Relaxed point defects in ZnIn2SnO6 (R3)

Each is one defect in a periodic cell, named by the atoms that it adds and removes. Nearby atoms may have rearranged, and its site needn't be the most stable one. Unless it was free, the lattice is the bulk crystal's, which may come from another functional.

Zn in place of one Sn atom (In12O36Sn5Zn7, atomic moments summing to 1.8 μB), relaxed in r2SCAN:
60
Lattice="-2.6992 7.7919 -4.7756 -5.3984 6.2335 4.7756 5.3984 6.2335 4.7756" pbc="T T T"
O -3.427 9.252 -3.139
Sn -2.696 10.911 -2.193
In -2.692 7.79 -1.587
O -1.595 6.164 -0.785
O 0.741 7.635 -0.768
O -1.855 9.567 -0.782
O 1.112 10.837 -0.768
O -4.296 10.868 -0.782
O -1.951 12.305 -0.765
Zn -2.711 4.674 0.041
Zn -5.38 9.355 0.041
Zn -2.673 14.015 0.039
Zn 2.691 14.003 0.047
Zn -0.012 9.339 0.057
In 2.704 10.896 0.84
In -0.041 6.249 0.854
In -2.708 10.869 0.854
O 1.805 3.297 1.635
O -1.061 4.573 1.641
O -3.392 6.144 1.619
O -0.936 8.015 1.618
O -3.786 9.211 1.612
O 1.62 9.253 1.647
O -6.122 10.799 1.636
O -0.74 10.82 1.638
O 1.807 12.646 1.646
O -3.599 12.651 1.64
O -6.448 13.93 1.637
O -1.062 13.936 1.643
O -3.443 15.495 1.639
O 1.94 6.136 1.651
Zn -2.706 7.793 2.563
Sn 2.692 7.795 2.585
Sn -5.402 12.457 2.586
Sn -0.001 12.461 2.585
Sn -2.694 17.141 2.581
In -2.695 4.734 3.165
In 2.699 4.665 3.177
In -5.35 9.315 3.168
In -0.06 9.324 3.171
In -2.701 14.027 3.178
O 3.537 6.441 4.005
O -1.792 6.482 3.977
O -4.286 7.663 3.981
O 1.109 7.744 4.007
O -2.023 9.235 3.977
O 3.462 9.203 3.997
O -4.564 11.117 4.004
O 0.828 11.101 3.999
O -1.588 12.415 4.011
O 0.742 13.87 3.989
O -1.843 15.79 4.001
O -1.949 18.538 3.999
Zn -2.715 10.938 4.827
In -2.7 7.792 5.541
In 2.705 7.8 5.612
In 0.033 12.485 5.63
O 1.804 9.551 6.415
O -1.06 10.82 6.419
O -0.914 14.203 6.421

Zn in place of one Sn atom (In12O36Sn5Zn7, charge +2), loosely relaxed in r2SCAN:
60
Lattice="-2.6992 7.7919 -4.7756 -5.3984 6.2335 4.7756 5.3984 6.2335 4.7756" pbc="T T T"
Zn -2.695 7.798 -4.699
O -3.408 9.246 -3.098
Sn -2.647 10.876 -2.146
In -2.678 7.775 -1.546
O -1.579 6.054 -0.858
O 1.172 10.933 -0.771
O 0.687 7.627 -0.688
O -1.809 9.53 -0.703
O -4.248 10.848 -0.731
O -1.932 12.304 -0.733
Zn 0.087 9.458 -0.081
Zn -5.401 9.39 0.046
Zn -2.671 14.031 0.054
In 0.005 6.095 0.769
In 2.715 10.918 0.845
In -2.68 10.895 0.892
O -2.242 7.122 1.203
O -3.212 6.078 1.415
O 1.926 6.149 1.64
O -6.108 10.79 1.617
O -3.58 12.701 1.629
O 1.821 12.662 1.645
O -1.07 13.96 1.623
O 1.84 3.314 1.692
O -1.019 4.532 1.675
O -3.735 9.258 1.745
O 1.547 9.254 1.654
O -0.711 10.754 1.682
O -6.433 13.952 1.676
O -3.418 15.529 1.687
Sn -5.375 12.458 2.536
Sn -0.002 12.504 2.546
Sn 2.672 7.803 2.569
Sn -2.646 17.207 2.579
Zn -2.743 8.011 2.84
In -2.595 4.723 3.235
In 2.715 4.718 3.176
In -5.383 9.327 3.193
In -2.715 14.067 3.196
In 0.033 9.455 3.321
O -1.795 6.573 3.926
O 3.536 6.487 4.005
O 1.081 7.761 3.981
O 3.442 9.19 3.988
O -4.515 11.117 3.959
O 0.876 11.216 4.023
O -1.588 12.445 3.967
O 0.738 13.916 3.997
O -1.849 15.833 4.009
O -1.872 18.609 3.981
O -4.295 7.722 4.06
O -1.88 9.276 4.095
Zn 2.71 10.81 4.76
Zn -2.674 10.953 4.806
In -2.671 7.814 5.626
In 2.729 7.802 5.633
In -0.024 12.555 5.566
O 1.854 9.603 6.405
O -1.002 10.904 6.436
O -0.917 14.243 6.417

Zn in place of one Sn atom (In12O36Sn5Zn7, charge +4), loosely relaxed in r2SCAN:
60
Lattice="-2.6992 7.7919 -4.7756 -5.3984 6.2335 4.7756 5.3984 6.2335 4.7756" pbc="T T T"
O -3.36 9.296 -3.19
Sn -2.731 10.974 -2.185
In -2.729 7.79 -1.632
O 0.723 7.702 -0.861
O -1.805 9.579 -0.86
O 1.097 10.818 -0.806
O -4.3 10.924 -0.802
O -1.583 6.19 -0.728
O -1.975 12.379 -0.739
Zn -2.697 4.673 0.049
Zn -5.357 9.404 0.048
Zn -0.001 9.366 0.096
Zn 2.668 13.972 0.13
Zn -2.602 14.09 0.166
In 0.032 6.274 0.849
In 2.735 10.918 0.832
In -2.717 11 0.829
Zn -2.695 7.786 1.449
O -3.43 6.036 1.498
O -3.791 9.33 1.536
In -5.468 15.556 1.546
O -0.813 8.077 1.568
O 1.707 9.255 1.61
O -6.113 10.795 1.639
O 1.778 12.64 1.628
O -3.618 12.746 1.619
O -3.414 15.537 1.605
O 1.801 3.409 1.663
O -1.06 4.682 1.697
O 1.975 6.19 1.693
O -0.775 10.792 1.677
O -6.538 13.824 1.65
O -1.052 13.952 1.667
Sn 2.769 7.828 2.606
Sn -5.386 12.422 2.597
Sn -0.013 12.456 2.59
Sn -2.673 17.18 2.559
In -2.723 4.733 3.126
In -5.28 9.342 3.138
In 0.093 9.331 3.066
In -2.67 14.052 3.224
In 2.701 4.722 3.276
O -2.709 7.646 3.623
O 3.579 6.492 4.039
O 1.116 7.765 4.008
O 3.518 9.25 4.025
O -4.498 11.119 4.016
O 0.82 11.08 3.976
O -1.601 12.399 4.018
O 0.743 13.883 4.015
O -1.805 15.839 3.993
O -1.978 18.605 3.955
O -2.063 6.548 4.244
O -4.009 7.837 4.289
Zn -2.771 11.113 5.027
In 2.736 7.812 5.65
In -0.032 12.431 5.609
O 1.822 9.558 6.397
O -1.124 10.778 6.376
O -0.801 14.182 6.505

Zn in place of one Sn atom (In12O36Sn5Zn7, charge +1, atomic moments summing to 2.7 μB), relaxed in r2SCAN:
60
Lattice="-2.6992 7.7919 -4.7756 -5.3984 6.2335 4.7756 5.3984 6.2335 4.7756" pbc="T T T"
O -3.421 9.251 -3.146
Sn -2.695 10.908 -2.195
In -2.693 7.791 -1.583
O -1.598 6.157 -0.778
O 0.735 7.637 -0.766
O -1.848 9.565 -0.775
O 1.119 10.827 -0.773
O -4.292 10.857 -0.77
O -1.952 12.306 -0.772
Zn -2.711 4.669 0.06
Zn -0.006 9.342 0.062
Zn -5.389 9.358 0.066
Zn -2.662 14.014 0.053
Zn 2.685 13.998 0.059
In 2.702 10.9 0.84
In -0.03 6.239 0.853
In -2.698 10.886 0.852
O 1.809 3.293 1.632
O -1.066 4.572 1.642
O -3.399 6.139 1.628
O 1.948 6.132 1.642
O -0.934 8.011 1.621
O -3.791 9.225 1.619
O 1.616 9.255 1.64
O -6.126 10.795 1.638
O -0.733 10.817 1.638
O -3.601 12.659 1.633
O 1.806 12.651 1.644
O -6.455 13.926 1.631
O -1.071 13.934 1.634
O -3.439 15.491 1.633
Zn -2.708 7.79 2.548
Sn 2.686 7.793 2.578
Sn -5.402 12.459 2.581
Sn 0 12.467 2.583
Sn -2.688 17.143 2.568
In -2.69 4.721 3.18
In 2.703 4.666 3.176
In -5.361 9.316 3.186
In -0.052 9.331 3.176
In -2.706 14.027 3.182
O 3.538 6.448 4.001
O -1.777 6.482 3.97
O -4.287 7.65 3.968
O 1.107 7.744 4
O -2.036 9.238 3.958
O 3.449 9.209 3.998
O -4.561 11.117 3.998
O 0.831 11.109 4.004
O -1.587 12.413 4.006
O 0.739 13.881 3.999
O -1.831 15.793 3.999
O -1.955 18.541 3.992
Zn -2.716 10.942 4.837
In -2.7 7.786 5.543
In 2.704 7.799 5.613
In 0.017 12.486 5.63
O 1.811 9.554 6.41
O -1.065 10.814 6.409
O -0.911 14.213 6.422

Zn in place of one Sn atom (In12O36Sn5Zn7, charge +3, atomic moments summing to 0.9 μB), loosely relaxed in r2SCAN:
60
Lattice="-2.6992 7.7919 -4.7756 -5.3984 6.2335 4.7756 5.3984 6.2335 4.7756" pbc="T T T"
Zn -2.717 7.743 -4.654
O -3.359 9.296 -3.184
Sn -2.727 10.984 -2.194
In -2.732 7.788 -1.625
O -1.807 9.581 -0.871
O 1.102 10.826 -0.817
O -4.297 10.923 -0.807
O -1.586 6.195 -0.727
O -1.971 12.377 -0.747
Zn -2.698 4.67 0.032
Zn -5.363 9.397 0.036
Zn -0.004 9.372 0.085
Zn -2.6 14.089 0.14
In 0.028 6.287 0.846
In 2.73 10.92 0.822
In -2.723 10.992 0.825
O -3.445 6.042 1.52
Zn -2.701 7.785 1.485
O -0.821 8.059 1.594
O -3.784 9.335 1.557
O 1.713 9.253 1.613
O 1.773 12.637 1.628
O -3.623 12.743 1.615
In -5.461 15.549 1.57
O -3.406 15.544 1.604
O 1.81 3.407 1.663
O -1.059 4.683 1.686
O 1.97 6.194 1.697
O -6.128 10.791 1.653
O -0.781 10.8 1.672
O -6.536 13.82 1.655
O -1.049 13.961 1.665
Sn 2.772 7.828 2.609
Sn -5.39 12.413 2.596
Sn -0.018 12.459 2.582
Sn -2.666 17.185 2.565
In -2.717 4.744 3.131
In -5.275 9.333 3.139
In 0.086 9.323 3.053
In -2.673 14.051 3.208
In 2.706 4.724 3.267
O -2.688 7.664 3.648
O -4.681 13.937 3.902
O 3.588 6.486 4.037
O 1.125 7.774 4.012
O 3.533 9.234 4.025
O -4.507 11.119 4.024
O 0.811 11.072 3.971
O -1.612 12.389 4.009
O 0.74 13.87 4.01
O -1.818 15.835 3.987
O -1.967 18.605 3.963
O -2.061 6.538 4.273
O -4.016 7.858 4.319
Zn -2.773 11.106 5.015
In 2.742 7.816 5.643
In -0.03 12.434 5.596
O 1.825 9.56 6.397
O -1.117 10.783 6.371
O -0.806 14.175 6.498
